Relaxed surfaces of BaPdZn (P63/mmc)

Miller indices refer to the conventional cell with roughly a = 4.5 Å, c = 9.2 Å. A slab's termination, or an adsorbate's site, needn't be the most stable one. Unless it was free, the lattice is the bulk crystal's, which may come from another functional.

A (10-12) slab with O added as an adsorbate (Ba12OPd12Zn12), relaxed in RPBE with the first 20 atoms held:
37
Lattice="9.1758 0 0 0 12.2973 0 0 0 22.8753" pbc="T T F"
Zn 0 7.08 6.765
Zn 4.588 7.08 6.765
Pd 2.294 1.058 7.007
Pd 6.882 1.058 7.007
Ba 0 3.602 7.157
Ba 4.588 3.602 7.157
Ba 2.294 9.858 7.262
Ba 6.882 9.858 7.262
Zn 0 0.112 7.671
Zn 4.588 0.112 7.671
Pd 2.294 6.269 7.672
Pd 6.882 6.269 7.672
Zn 2.294 4.539 9.648
Zn 6.882 4.539 9.648
Pd 0 10.6 9.653
Pd 4.588 10.6 9.653
Ba 2.294 1.014 10.188
Ba 6.882 1.014 10.188
Ba 0 7.162 10.188
Ba 4.588 7.162 10.188
Pd 4.588 3.615 10.57
Pd 0 3.708 10.633
Zn 2.306 9.827 10.723
Zn 6.87 9.827 10.723
Zn 4.588 1.812 12.638
Zn 0 1.953 12.689
Pd 2.284 8.203 12.728
Pd 6.893 8.202 12.728
Pd 2.271 0.934 13.323
Pd 6.905 0.935 13.324
Ba 2.459 4.502 13.344
Ba 6.717 4.5 13.344
Ba 4.587 10.686 13.269
Ba 9.175 10.767 13.271
Zn 0.001 7.307 13.532
Zn 4.589 7.265 13.646
O 4.588 5.363 14.032

A (10-12) slab with O added as an adsorbate (Ba12OPd12Zn12), relaxed in RPBE with the first 20 atoms held:
37
Lattice="9.1758 0 0 0 12.2973 0 0 0 22.8753" pbc="T T F"
Zn 0 7.08 6.765
Zn 4.588 7.08 6.765
Pd 2.294 1.058 7.007
Pd 6.882 1.058 7.007
Ba 0 3.602 7.157
Ba 4.588 3.602 7.157
Ba 2.294 9.858 7.262
Ba 6.882 9.858 7.262
Zn 0 0.112 7.671
Zn 4.588 0.112 7.671
Pd 2.294 6.269 7.672
Pd 6.882 6.269 7.672
Zn 2.294 4.539 9.648
Zn 6.882 4.539 9.648
Pd 0 10.6 9.653
Pd 4.588 10.6 9.653
Ba 2.294 1.014 10.188
Ba 6.882 1.014 10.188
Ba 0 7.162 10.188
Ba 4.588 7.162 10.188
Pd 4.588 3.758 10.414
Pd 0 3.687 10.621
Zn 2.289 9.799 10.731
Zn 6.887 9.799 10.731
Zn 0 1.901 12.657
Pd 2.277 8.076 12.708
Pd 6.898 8.076 12.708
Ba 0 10.701 13.242
Ba 4.588 10.708 13.178
Pd 2.214 0.801 13.328
Pd 6.961 0.802 13.328
Ba 2.458 4.394 13.311
Ba 6.717 4.393 13.309
Zn -0.001 7.253 13.606
Zn 4.587 7.363 13.587
Zn 4.587 1.761 13.676
O 4.587 3.683 14.07
